Relaxed point defects in InGa15N16 (I-43m)

Each is one defect in a periodic cell, named by the atoms that it adds and removes. Nearby atoms may have rearranged, and its site needn't be the most stable one. Unless it was free, the lattice is the bulk crystal's, which may come from another functional.

One interstitial Ga atom (Ga61In4N64, charge +3), loosely relaxed in r2SCAN:
129
Lattice="-9.0568 -9.0568 0 -9.0568 0 -9.0568 0 -9.0568 -9.0568" pbc="T T T"
Ga -15.824 -15.822 -18.107
N -14.695 -14.693 -16.964
N -12.438 -12.435 -16.954
N -16.894 -16.893 -16.882
N -10.284 -10.281 -16.876
Ga -11.372 -11.37 -15.791
N -12.392 -14.852 -14.766
N -14.853 -12.392 -14.767
N -14.705 -16.973 -14.692
N -16.974 -14.704 -14.692
N -10.209 -12.437 -14.724
N -12.438 -10.206 -14.724
N -7.901 -10.147 -14.69
N -10.149 -7.898 -14.689
In -13.598 -13.597 -13.569
Ga -6.778 -11.296 -13.566
Ga -9.033 -9.031 -13.564
Ga -11.298 -6.777 -13.565
Ga -6.811 -6.81 -13.57
Ga -11.288 -11.285 -13.294
N -12.471 -16.972 -12.458
N -10.197 -14.693 -12.467
N -16.973 -12.469 -12.458
N -7.919 -12.456 -12.467
N -14.695 -10.195 -12.467
N -5.644 -10.18 -12.461
N -12.458 -7.917 -12.466
N -10.181 -5.642 -12.461
N -14.804 -14.803 -12.36
N -10.136 -10.135 -12.394
N -7.929 -7.927 -12.438
N -12.398 -12.396 -12.31
Ga -9.053 -15.82 -11.339
Ga -11.293 -13.601 -11.259
Ga -6.81 -13.595 -11.295
Ga -13.603 -11.291 -11.259
Ga -9.023 -11.346 -11.305
Ga -4.54 -11.296 -11.325
Ga -15.821 -9.051 -11.339
Ga -11.347 -9.021 -11.306
Ga -6.765 -9.049 -11.341
Ga -13.597 -6.808 -11.295
Ga -9.051 -6.764 -11.341
Ga -4.538 -6.81 -11.297
Ga -11.298 -4.538 -11.325
Ga -6.811 -4.537 -11.298
N -10.281 -16.888 -10.27
N -16.889 -10.28 -10.271
N -7.828 -10.263 -10.278
N -10.265 -7.827 -10.277
N -12.473 -14.704 -10.19
N -7.934 -14.717 -10.17
N -14.705 -12.472 -10.19
N -5.639 -12.456 -10.186
N -10.173 -12.444 -10.172
N -12.446 -10.171 -10.172
N -3.416 -10.144 -10.205
N -14.719 -7.932 -10.169
N -5.668 -7.926 -10.177
N -7.927 -5.667 -10.178
N -12.457 -5.638 -10.186
N -10.146 -3.414 -10.205
Ga -11.337 -15.794 -9.074
Ga -13.578 -13.577 -9.051
Ga -9.055 -13.58 -9.05
Ga -15.795 -11.337 -9.075
Ga -6.801 -11.345 -9.083
Ga -13.581 -9.054 -9.05
In -9.055 -9.054 -9.054
Ga -4.543 -9.031 -9.073
Ga -11.346 -6.799 -9.083
Ga -6.767 -6.766 -9.055
Ga -9.033 -4.542 -9.075
Ga -11.34 -11.339 -9.04
N -5.713 -10.131 -7.971
N -3.417 -7.896 -7.959
N -10.133 -5.712 -7.971
N -7.899 -3.416 -7.961
N -10.172 -14.72 -7.933
N -12.464 -12.462 -7.915
N -7.935 -12.442 -7.934
N -14.721 -10.171 -7.934
N -12.444 -7.933 -7.934
N -5.645 -5.643 -7.926
N -10.271 -10.27 -7.836
N -7.831 -7.83 -7.841
Ga -9.032 -15.796 -6.769
Ga -11.293 -13.579 -6.812
Ga -6.848 -13.6 -6.814
Ga -13.58 -11.292 -6.812
Ga -9.067 -11.338 -6.767
Ga -4.812 -11.283 -6.822
Ga -11.339 -9.066 -6.767
Ga -15.798 -9.031 -6.769
Ga -6.801 -9.022 -6.758
Ga -2.277 -8.811 -6.774
Ga -13.601 -6.846 -6.814
Ga -9.023 -6.8 -6.759
Ga -4.541 -6.777 -6.808
Ga -11.281 -4.81 -6.819
Ga -6.78 -4.539 -6.809
Ga -8.814 -2.275 -6.776
N -7.935 -10.17 -5.661
N -10.171 -7.934 -5.661
N -3.301 -5.746 -5.748
N -5.748 -3.301 -5.748
N -10.19 -12.461 -5.641
N -12.462 -10.188 -5.641
N -5.64 -7.917 -5.648
N -7.919 -5.638 -5.648
Ga -9.054 -13.577 -4.528
Ga -11.294 -11.292 -4.523
Ga -6.847 -11.289 -4.504
Ga -13.579 -9.053 -4.528
Ga -9.054 -9.053 -4.523
Ga -4.557 -9.018 -4.492
Ga -11.29 -6.846 -4.504
Ga -6.811 -6.809 -4.508
Ga -9.02 -4.556 -4.491
In -4.519 -4.518 -4.533
N -10.171 -10.17 -3.383
N -7.935 -7.933 -3.385
N -5.74 -5.738 -3.309
N -3.304 -3.302 -3.301
Ga -9.031 -11.336 -2.309
Ga -11.337 -9.029 -2.308
Ga -2.275 -2.273 -0.235
In -9.017 -9.017 -0.035
Ga -4.557 -4.556 -0.028

One interstitial Ga atom (Ga61In4N64, charge +1), relaxed in r2SCAN:
129
Lattice="-9.0568 -9.0568 0 -9.0568 0 -9.0568 0 -9.0568 -9.0568" pbc="T T T"
N -14.693 -14.711 -16.986
N -12.461 -12.479 -16.986
N -16.825 -16.933 -16.932
N -10.239 -10.345 -16.931
Ga -17.827 -15.819 -15.827
Ga -11.351 -9.346 -15.821
N -12.358 -14.813 -14.812
N -14.804 -12.369 -14.804
N -14.693 -16.987 -14.711
N -16.91 -14.673 -14.671
N -10.185 -12.479 -14.711
N -12.501 -10.263 -14.669
N -7.93 -10.184 -14.738
N -10.187 -7.934 -14.713
Ga -18.091 -13.575 -13.575
In -13.579 -13.594 -13.595
Ga -11.284 -11.342 -13.563
Ga -6.806 -11.309 -13.595
Ga -13.598 -9.081 -13.574
Ga -9.017 -9.098 -13.562
Ga -6.774 -6.831 -13.564
Ga -11.295 -6.821 -13.366
N -12.461 -16.987 -12.479
N -10.185 -14.711 -12.479
N -16.965 -12.467 -12.464
N -7.911 -12.476 -12.477
N -14.706 -10.207 -12.464
N -10.171 -10.186 -12.457
N -5.639 -10.204 -12.477
N -7.929 -7.944 -12.458
N -14.802 -14.804 -12.368
N -12.369 -12.371 -12.368
N -12.488 -7.957 -12.434
N -10.158 -5.629 -12.436
Ga -9.035 -11.351 -11.353
Ga -6.764 -9.079 -11.353
Ga -11.283 -13.565 -11.341
Ga -6.805 -13.593 -11.311
Ga -18.096 -11.347 -11.347
Ga -13.581 -11.306 -11.305
Ga -4.522 -11.311 -11.312
Ga -15.825 -9.076 -11.347
Ga -11.332 -9.082 -11.326
Ga -13.6 -6.82 -11.286
Ga -9.034 -6.784 -11.327
Ga -4.551 -6.831 -11.341
Ga -11.295 -4.515 -11.286
Ga -6.81 -4.535 -11.305
N -10.241 -16.93 -10.346
N -12.499 -14.672 -10.26
N -16.892 -10.28 -10.278
N -7.829 -10.286 -10.287
N -10.272 -7.844 -10.288
N -7.929 -14.737 -10.186
N -14.706 -12.466 -10.205
N -10.17 -12.457 -10.186
N -5.639 -12.475 -10.205
N -12.448 -10.186 -10.184
N -3.379 -10.186 -10.185
N -14.713 -7.954 -10.187
N -5.658 -7.945 -10.187
N -12.458 -5.656 -10.206
N -7.93 -5.669 -10.184
N -10.161 -3.401 -10.187
Ga -11.349 -15.824 -9.34
Ga -13.596 -13.575 -9.08
Ga -9.013 -13.559 -9.101
Ga -6.764 -11.351 -9.08
Ga -15.825 -11.347 -9.075
Ga -11.33 -11.327 -9.081
In -18.109 -9.063 -9.066
Ga -13.576 -9.064 -9.064
In -9.051 -9.066 -9.067
Ga -4.556 -9.102 -9.1
Ga -15.784 -6.773 -9.086
Ga -11.337 -6.779 -9.068
Ga -6.788 -6.785 -9.081
Ga -13.576 -4.539 -9.071
Ga -9.051 -4.54 -9.064
Ga -11.343 -2.33 -9.085
N -12.486 -12.437 -7.955
N -14.713 -10.188 -7.954
N -5.679 -5.628 -7.955
N -7.927 -3.401 -7.954
N -10.174 -14.712 -7.927
N -7.929 -12.456 -7.944
N -5.66 -10.187 -7.943
N -12.441 -7.947 -7.947
N -3.404 -7.939 -7.93
N -10.168 -5.674 -7.947
N -10.271 -10.287 -7.844
N -7.828 -7.845 -7.845
Ga -2.179 -6.881 -6.881
Ga -6.775 -13.563 -6.832
Ga -11.293 -13.369 -6.82
Ga -13.599 -11.285 -6.821
Ga -9.034 -11.326 -6.785
Ga -4.553 -11.34 -6.832
Ga -15.784 -9.084 -6.774
Ga -11.336 -9.067 -6.78
Ga -6.79 -9.082 -6.784
Ga -13.566 -6.822 -6.823
Ga -9.049 -6.78 -6.78
Ga -4.747 -6.824 -6.822
Ga -11.293 -4.549 -6.823
Ga -6.831 -4.516 -6.821
Ga -9.031 -2.33 -6.774
N -3.277 -5.781 -5.777
N -5.741 -3.317 -5.762
N -12.457 -10.206 -5.657
N -7.931 -10.185 -5.667
N -10.168 -7.947 -5.674
N -7.91 -5.658 -5.657
N -10.159 -12.435 -5.627
N -5.68 -7.957 -5.627
Ga -11.293 -11.285 -4.515
Ga -6.811 -11.305 -4.534
Ga -13.575 -9.07 -4.541
Ga -9.051 -9.064 -4.539
Ga -11.292 -6.822 -4.549
Ga -6.831 -6.821 -4.515
Ga -9.045 -4.54 -4.54
In -4.543 -4.516 -4.517
N -10.16 -10.188 -3.4
N -7.928 -7.955 -3.4
N -5.74 -5.761 -3.319
N -3.297 -3.319 -3.319
Ga -11.342 -9.084 -2.33
Ga -9.031 -6.772 -2.331

One interstitial Ga atom (Ga61In4N64, charge +2, atomic moments summing to 0.7 μB), loosely relaxed in r2SCAN:
129
Lattice="-9.0568 -9.0568 0 -9.0568 0 -9.0568 0 -9.0568 -9.0568" pbc="T T T"
N -14.693 -14.712 -16.986
N -12.46 -12.478 -16.986
N -16.83 -16.936 -16.935
N -10.236 -10.34 -16.934
Ga -17.823 -15.823 -15.827
Ga -11.349 -9.35 -15.824
N -12.358 -14.813 -14.813
N -14.803 -12.369 -14.805
N -14.694 -16.987 -14.711
N -16.914 -14.675 -14.673
N -10.185 -12.478 -14.712
N -12.498 -10.259 -14.672
N -7.932 -10.182 -14.739
N -10.19 -7.927 -14.729
Ga -18.091 -13.574 -13.575
In -13.576 -13.596 -13.598
Ga -11.284 -11.342 -13.564
Ga -6.808 -11.308 -13.594
Ga -13.599 -9.081 -13.574
Ga -9.017 -9.099 -13.564
Ga -6.773 -6.832 -13.564
Ga -11.298 -6.818 -13.362
N -12.46 -16.987 -12.478
N -10.185 -14.712 -12.478
N -16.965 -12.468 -12.466
N -7.911 -12.476 -12.476
N -14.705 -10.208 -12.466
N -10.172 -10.184 -12.459
N -5.639 -10.204 -12.476
N -7.931 -7.944 -12.459
N -14.801 -14.804 -12.37
N -12.369 -12.371 -12.37
N -12.486 -7.956 -12.437
N -10.159 -5.63 -12.437
Ga -9.035 -11.351 -11.351
Ga -6.764 -9.08 -11.352
Ga -11.284 -13.564 -11.342
Ga -6.807 -13.594 -11.308
Ga -18.095 -11.349 -11.349
Ga -13.58 -11.306 -11.305
Ga -4.521 -11.308 -11.308
Ga -15.823 -9.077 -11.349
Ga -11.332 -9.081 -11.325
Ga -13.601 -6.82 -11.284
Ga -9.035 -6.784 -11.325
Ga -4.551 -6.831 -11.342
Ga -11.295 -4.515 -11.284
Ga -6.81 -4.536 -11.305
N -10.238 -16.933 -10.341
N -12.499 -14.673 -10.258
N -16.887 -10.285 -10.284
N -7.83 -10.284 -10.284
N -10.272 -7.844 -10.288
N -7.932 -14.74 -10.182
N -14.705 -12.467 -10.207
N -10.172 -12.46 -10.184
N -5.639 -12.475 -10.203
N -12.447 -10.186 -10.185
N -3.376 -10.183 -10.182
N -14.713 -7.956 -10.188
N -5.656 -7.943 -10.184
N -12.458 -5.657 -10.207
N -7.93 -5.669 -10.185
N -10.16 -3.402 -10.188
Ga -11.349 -15.824 -9.348
Ga -13.598 -13.574 -9.081
Ga -9.015 -13.562 -9.1
Ga -6.764 -11.351 -9.079
Ga -15.823 -11.349 -9.077
Ga -11.331 -11.325 -9.08
In -18.1 -9.072 -9.075
Ga -13.575 -9.064 -9.064
In -9.053 -9.063 -9.064
Ga -4.554 -9.1 -9.1
Ga -15.783 -6.775 -9.085
Ga -11.337 -6.779 -9.066
Ga -6.791 -6.784 -9.08
Ga -13.575 -4.54 -9.07
Ga -9.052 -4.541 -9.064
Ga -11.34 -2.332 -9.085
N -12.486 -12.438 -7.955
N -14.713 -10.188 -7.955
N -5.678 -5.629 -7.955
N -7.927 -3.401 -7.955
N -10.184 -14.729 -7.924
N -7.932 -12.459 -7.944
N -5.656 -10.184 -7.943
N -12.441 -7.948 -7.947
N -3.387 -7.93 -7.925
N -10.168 -5.675 -7.947
N -10.271 -10.287 -7.844
N -7.828 -7.845 -7.844
Ga -2.19 -6.87 -6.87
Ga -6.774 -13.564 -6.832
Ga -11.297 -13.363 -6.818
Ga -13.6 -11.283 -6.82
Ga -9.035 -11.325 -6.784
Ga -4.551 -11.341 -6.832
Ga -15.783 -9.085 -6.775
Ga -11.336 -9.066 -6.779
Ga -6.791 -9.081 -6.784
Ga -13.565 -6.823 -6.823
Ga -9.049 -6.78 -6.779
Ga -4.753 -6.819 -6.818
Ga -11.292 -4.55 -6.823
Ga -6.833 -4.515 -6.821
Ga -9.03 -2.331 -6.775
N -3.284 -5.775 -5.772
N -5.742 -3.317 -5.762
N -12.457 -10.207 -5.657
N -7.93 -10.186 -5.668
N -10.168 -7.947 -5.674
N -7.909 -5.658 -5.657
N -10.159 -12.438 -5.629
N -5.678 -7.956 -5.628
Ga -11.294 -11.284 -4.514
Ga -6.811 -11.305 -4.536
Ga -13.574 -9.07 -4.541
Ga -9.051 -9.064 -4.541
Ga -11.292 -6.823 -4.549
Ga -6.832 -6.821 -4.514
Ga -9.046 -4.54 -4.54
In -4.55 -4.509 -4.511
N -10.159 -10.188 -3.401
N -7.927 -7.956 -3.401
N -5.74 -5.761 -3.318
N -3.297 -3.319 -3.318
Ga -11.341 -9.085 -2.332
Ga -9.03 -6.774 -2.332

One interstitial In atom (Ga60In5N64, charge +3), loosely relaxed in r2SCAN:
129
Lattice="-9.0568 -9.0568 0 -9.0568 0 -9.0568 0 -9.0568 -9.0568" pbc="T T T"
N -14.705 -14.705 -16.987
N -12.466 -12.466 -16.987
N -16.86 -16.865 -16.939
N -10.31 -10.31 -16.937
In -9.063 -9.054 -15.905
N -12.369 -14.802 -14.807
N -14.802 -12.37 -14.806
N -14.659 -16.939 -14.677
N -16.937 -14.659 -14.675
N -10.232 -12.512 -14.676
N -12.514 -10.235 -14.674
N -7.898 -10.212 -14.665
N -10.215 -7.897 -14.656
In -13.585 -13.587 -13.585
Ga -11.312 -11.314 -13.562
Ga -6.8 -6.802 -13.562
Ga -9.057 -9.056 -13.296
N -12.479 -16.956 -12.477
N -10.215 -14.692 -12.477
N -16.955 -12.48 -12.477
N -7.926 -12.473 -12.459
N -14.691 -10.216 -12.477
N -5.641 -10.188 -12.458
N -12.474 -7.926 -12.457
N -10.188 -5.64 -12.457
N -14.8 -14.801 -12.366
N -12.37 -12.372 -12.366
N -10.211 -10.211 -12.393
N -7.903 -7.903 -12.392
Ga -11.393 -18.104 -11.388
Ga -9.068 -15.777 -11.389
Ga -18.103 -11.394 -11.389
Ga -15.775 -9.068 -11.39
Ga -11.311 -13.576 -11.299
Ga -6.808 -13.589 -11.298
Ga -9.048 -11.37 -11.308
Ga -13.575 -11.312 -11.299
Ga -4.525 -11.306 -11.298
Ga -6.744 -9.067 -11.308
Ga -11.37 -9.048 -11.307
Ga -13.59 -6.807 -11.297
Ga -4.538 -6.804 -11.299
Ga -9.067 -6.744 -11.307
Ga -11.307 -4.524 -11.297
Ga -6.803 -4.539 -11.3
N -10.348 -16.823 -10.338
N -16.818 -10.352 -10.342
N -7.837 -10.277 -10.276
N -10.277 -7.838 -10.276
N -12.475 -14.697 -10.198
N -7.95 -14.717 -10.183
N -14.694 -12.477 -10.199
N -5.65 -12.464 -10.195
N -10.19 -12.449 -10.175
N -12.448 -10.191 -10.176
N -3.398 -10.164 -10.183
N -14.717 -7.95 -10.183
N -5.666 -7.924 -10.175
N -7.924 -5.666 -10.176
N -12.464 -5.65 -10.195
N -10.164 -3.397 -10.183
Ga -11.373 -15.799 -9.066
Ga -13.585 -13.587 -9.061
Ga -9.056 -13.551 -9.081
Ga -15.795 -11.375 -9.067
Ga -6.773 -11.342 -9.063
Ga -13.551 -9.057 -9.081
Ga -4.564 -9.059 -9.082
Ga -11.342 -6.773 -9.063
Ga -9.058 -4.564 -9.082
Ga -11.342 -11.342 -9.044
In -9.057 -9.057 -9.048
Ga -6.772 -6.772 -9.044
N -10.212 -14.671 -7.964
N -14.669 -10.213 -7.965
N -3.444 -7.903 -7.964
N -7.902 -3.444 -7.965
N -12.469 -12.47 -7.925
N -7.941 -12.448 -7.939
N -5.667 -10.174 -7.939
N -12.447 -7.941 -7.939
N -10.173 -5.667 -7.939
N -5.645 -5.645 -7.924
N -10.279 -10.278 -7.834
N -7.836 -7.836 -7.834
Ga -9.045 -15.532 -6.78
Ga -11.329 -13.555 -6.8
Ga -6.788 -13.551 -6.832
Ga -13.555 -11.329 -6.801
Ga -9.065 -11.338 -6.768
Ga -4.565 -11.328 -6.832
Ga -11.338 -9.064 -6.768
Ga -6.777 -9.05 -6.768
Ga -2.584 -9.074 -6.782
Ga -15.537 -9.047 -6.783
Ga -13.551 -6.789 -6.832
Ga -9.05 -6.777 -6.768
Ga -4.559 -6.786 -6.8
Ga -11.326 -4.564 -6.832
Ga -6.786 -4.559 -6.801
Ga -9.07 -2.579 -6.784
N -7.938 -10.177 -5.664
N -10.176 -7.938 -5.664
N -3.312 -5.746 -5.746
N -5.747 -3.311 -5.746
N -10.195 -12.466 -5.641
N -12.465 -10.195 -5.641
N -5.649 -7.92 -5.64
N -7.919 -5.649 -5.641
Ga -11.297 -11.296 -4.515
Ga -6.814 -11.301 -4.547
Ga -9.057 -9.058 -4.534
Ga -4.554 -9.054 -4.507
Ga -11.3 -6.814 -4.548
Ga -6.818 -6.818 -4.515
Ga -2.296 -6.762 -4.472
Ga -9.054 -4.553 -4.508
In -4.53 -4.528 -4.512
Ga -0.004 -4.504 -4.507
Ga -6.764 -2.293 -4.475
Ga -4.504 -0.004 -4.508
N -10.171 -10.171 -3.374
N -7.943 -7.944 -3.374
N -5.752 -5.751 -3.303
N -3.307 -3.306 -3.303
In -9.05 -9.055 -0.426
Ga -6.727 -6.727 -0.064
Ga -2.33 -2.33 -0.064
Ga -4.529 -4.528 -0.016

One interstitial In atom (Ga60In5N64, charge +1), loosely relaxed in r2SCAN:
129
Lattice="-9.0568 -9.0568 0 -9.0568 0 -9.0568 0 -9.0568 -9.0568" pbc="T T T"
N -14.705 -14.696 -16.973
N -12.474 -12.465 -16.973
N -16.874 -16.89 -16.908
N -10.281 -10.295 -16.904
Ga -17.83 -15.751 -15.725
Ga -11.421 -9.352 -15.711
N -12.37 -14.8 -14.801
N -14.81 -12.363 -14.769
N -10.189 -7.926 -14.76
N -14.709 -16.982 -14.718
N -10.188 -12.46 -14.718
N -7.933 -10.18 -14.746
N -16.847 -14.649 -14.584
N -12.526 -10.333 -14.573
In -13.587 -13.583 -13.569
Ga -6.808 -11.304 -13.608
Ga -9.038 -9.077 -13.595
Ga -18.082 -13.557 -13.547
Ga -11.281 -11.346 -13.536
Ga -13.615 -9.087 -13.547
Ga -11.296 -6.817 -13.525
Ga -6.773 -6.832 -13.541
N -12.482 -16.995 -12.503
N -10.172 -14.686 -12.504
N -7.91 -12.464 -12.482
N -10.164 -10.174 -12.455
N -5.647 -10.202 -12.482
N -7.94 -7.95 -12.456
N -12.471 -7.929 -12.463
N -10.184 -5.643 -12.462
N -14.824 -14.795 -12.362
N -16.964 -12.455 -12.415
N -12.376 -12.349 -12.358
N -14.717 -10.207 -12.415
Ga -11.259 -13.509 -11.381
Ga -9.031 -11.339 -11.351
Ga -4.606 -6.851 -11.382
Ga -6.798 -13.576 -11.31
Ga -13.583 -11.304 -11.277
Ga -4.534 -11.311 -11.309
Ga -15.836 -9.066 -11.32
Ga -11.336 -9.057 -11.339
Ga -6.773 -9.083 -11.35
Ga -13.591 -6.812 -11.296
Ga -9.056 -6.779 -11.339
Ga -11.3 -4.521 -11.295
Ga -6.809 -4.53 -11.276
Ga -9.047 -2.278 -11.32
N -10.149 -17.015 -10.6
N -12.56 -14.606 -10.437
N -7.832 -10.281 -10.286
N -10.272 -7.841 -10.276
N -7.933 -14.714 -10.189
N -14.699 -12.471 -10.166
N -10.155 -12.455 -10.182
N -5.643 -12.467 -10.204
N -16.916 -10.254 -10.238
N -12.436 -10.176 -10.173
N -3.396 -10.175 -10.186
N -5.658 -7.957 -10.181
N -14.714 -7.934 -10.174
N -7.937 -5.677 -10.173
N -12.463 -5.649 -10.195
N -10.179 -3.398 -10.173
Ga -11.341 -15.857 -9.81
In -9.114 -18.058 -9.068
Ga -13.562 -13.608 -9.07
Ga -15.833 -11.336 -9.067
Ga -11.319 -11.335 -9.066
Ga -6.768 -11.348 -9.074
Ga -13.573 -9.052 -9.058
In -9.047 -9.065 -9.056
Ga -11.339 -6.773 -9.061
Ga -6.778 -6.792 -9.065
Ga -9.061 -4.54 -9.058
Ga -9 -13.543 -9.041
Ga -4.572 -9.113 -9.034
N -7.935 -3.398 -7.95
N -12.448 -12.467 -7.934
N -7.889 -12.406 -7.938
N -14.713 -10.178 -7.95
N -5.713 -10.229 -7.937
N -12.44 -7.939 -7.933
N -10.173 -5.673 -7.933
N -5.646 -5.664 -7.933
N -10.262 -10.288 -7.831
N -7.824 -7.85 -7.831
N -9.825 -14.378 -7.558
N -3.756 -8.311 -7.527
In -2.186 -6.892 -7.478
Ga -6.791 -13.541 -6.806
Ga -13.59 -11.296 -6.837
Ga -9.022 -11.333 -6.76
Ga -4.575 -11.323 -6.806
Ga -15.812 -9.065 -6.793
Ga -11.331 -9.069 -6.772
Ga -6.78 -9.092 -6.758
Ga -13.575 -6.811 -6.817
Ga -9.043 -6.78 -6.771
Ga -11.302 -4.537 -6.818
Ga -6.817 -4.52 -6.836
Ga -9.047 -2.302 -6.792
Ga -11.233 -13.363 -6.727
Ga -4.758 -6.879 -6.721
N -3.277 -5.779 -5.81
N -5.74 -3.314 -5.771
N -12.464 -10.209 -5.66
N -10.167 -7.945 -5.661
N -7.904 -5.646 -5.66
N -7.928 -10.186 -5.64
N -10.145 -12.373 -5.546
N -5.748 -7.966 -5.539
Ga -13.597 -9.077 -4.566
Ga -9.036 -4.514 -4.567
In -4.525 -4.527 -4.55
Ga -11.303 -11.28 -4.501
Ga -6.814 -11.3 -4.497
Ga -9.045 -9.066 -4.523
Ga -11.295 -6.816 -4.55
Ga -6.836 -6.806 -4.496
N -10.157 -10.212 -3.411
N -7.901 -7.955 -3.41
N -5.734 -5.737 -3.319
N -3.316 -3.32 -3.319
Ga -8.965 -6.739 -2.396
Ga -2.312 -0.09 -2.397
Ga -6.75 -6.756 -0.011
Ga -4.528 -4.528 -0.003
Ga -2.3 -2.305 -0.009

One interstitial In atom (Ga60In5N64, charge +2, atomic moments summing to 0.8 μB), loosely relaxed in r2SCAN:
129
Lattice="-9.0568 -9.0568 0 -9.0568 0 -9.0568 0 -9.0568 -9.0568" pbc="T T T"
N -14.702 -14.699 -16.972
N -12.472 -12.468 -16.972
N -16.86 -16.896 -16.904
N -10.275 -10.31 -16.903
Ga -17.813 -15.768 -15.726
Ga -11.402 -9.359 -15.722
N -12.367 -14.803 -14.797
N -14.812 -12.359 -14.776
N -10.194 -7.92 -14.771
N -14.701 -16.979 -14.705
N -10.192 -12.469 -14.705
N -7.934 -10.179 -14.744
N -16.858 -14.645 -14.598
N -12.527 -10.314 -14.595
In -13.589 -13.581 -13.581
Ga -6.81 -11.304 -13.603
Ga -9.036 -9.078 -13.594
Ga -18.082 -13.559 -13.544
Ga -11.287 -11.342 -13.541
Ga -13.612 -9.087 -13.544
Ga -11.298 -6.815 -13.513
Ga -6.773 -6.827 -13.542
N -12.471 -16.989 -12.478
N -10.181 -14.699 -12.478
N -7.912 -12.466 -12.478
N -10.17 -10.17 -12.461
N -5.647 -10.201 -12.478
N -12.472 -7.929 -12.464
N -7.944 -7.944 -12.461
N -10.183 -5.641 -12.465
N -14.822 -14.787 -12.363
N -16.962 -12.456 -12.422
N -12.383 -12.35 -12.361
N -14.715 -10.208 -12.422
Ga -11.264 -13.497 -11.378
Ga -9.032 -11.332 -11.356
Ga -6.781 -9.082 -11.357
Ga -4.619 -6.849 -11.38
Ga -6.795 -13.579 -11.314
Ga -13.587 -11.301 -11.276
Ga -4.534 -11.319 -11.314
Ga -15.829 -9.069 -11.323
Ga -11.337 -9.055 -11.338
Ga -13.59 -6.813 -11.294
Ga -9.058 -6.776 -11.338
Ga -11.3 -4.524 -11.294
Ga -6.812 -4.527 -11.276
Ga -9.044 -2.285 -11.323
N -10.154 -17.015 -10.502
N -12.57 -14.6 -10.392
N -7.834 -10.279 -10.284
N -10.274 -7.839 -10.278
N -7.926 -14.72 -10.19
N -14.701 -12.469 -10.167
N -5.643 -12.47 -10.202
N -10.161 -12.445 -10.185
N -16.904 -10.267 -10.248
N -12.439 -10.174 -10.175
N -3.393 -10.186 -10.189
N -5.669 -7.952 -10.185
N -14.713 -7.938 -10.177
N -12.463 -5.65 -10.197
N -7.939 -5.674 -10.175
N -10.176 -3.4 -10.176
Ga -11.353 -15.83 -9.833
Ga -8.986 -13.527 -9.076
Ga -15.829 -11.341 -9.06
Ga -11.324 -11.324 -9.065
Ga -6.768 -11.346 -9.075
Ga -13.572 -9.051 -9.056
In -9.053 -9.061 -9.058
Ga -4.588 -9.127 -9.075
Ga -15.796 -6.759 -9.069
Ga -11.341 -6.773 -9.06
Ga -6.79 -6.789 -9.065
Ga -9.062 -4.541 -9.056
Ga -11.355 -2.317 -9.068
In -0.008 -9.049 -9.039
Ga -4.529 -4.528 -9.047
N -12.453 -12.456 -7.93
N -7.898 -12.414 -7.938
N -14.712 -10.178 -7.947
N -5.7 -10.217 -7.938
N -12.44 -7.939 -7.932
N -10.174 -5.673 -7.933
N -5.658 -5.66 -7.93
N -7.936 -3.4 -7.947
N -10.264 -10.285 -7.831
N -7.828 -7.849 -7.831
N -9.863 -14.424 -7.632
N -3.696 -8.254 -7.624
In -2.189 -6.873 -7.436
Ga -6.784 -13.542 -6.812
Ga -13.594 -11.286 -6.824
Ga -9.022 -11.324 -6.765
Ga -4.573 -11.33 -6.812
Ga -15.796 -9.069 -6.777
Ga -11.334 -9.065 -6.77
Ga -6.79 -9.092 -6.765
Ga -13.572 -6.813 -6.815
Ga -9.048 -6.78 -6.77
Ga -11.301 -4.542 -6.815
Ga -6.828 -4.519 -6.824
Ga -9.044 -2.317 -6.776
Ga -11.247 -13.348 -6.731
Ga -4.769 -6.864 -6.729
N -3.277 -5.779 -5.817
N -5.742 -3.314 -5.767
N -12.459 -10.205 -5.652
N -10.168 -7.945 -5.659
N -7.909 -5.653 -5.652
N -10.139 -12.383 -5.562
N -7.928 -10.185 -5.643
N -5.733 -7.974 -5.559
Ga -13.589 -9.075 -4.552
Ga -9.04 -4.524 -4.551
Ga -11.297 -11.28 -4.501
Ga -6.814 -11.3 -4.502
Ga -9.047 -9.066 -4.529
Ga -11.295 -6.818 -4.548
Ga -6.835 -6.815 -4.5
In -4.53 -4.526 -4.547
N -10.153 -10.205 -3.405
N -7.91 -7.96 -3.404
N -5.733 -5.745 -3.323
N -3.31 -3.323 -3.323
Ga -8.964 -6.749 -2.378
Ga -2.306 -0.094 -2.379
Ga -4.526 -4.531 -0.004
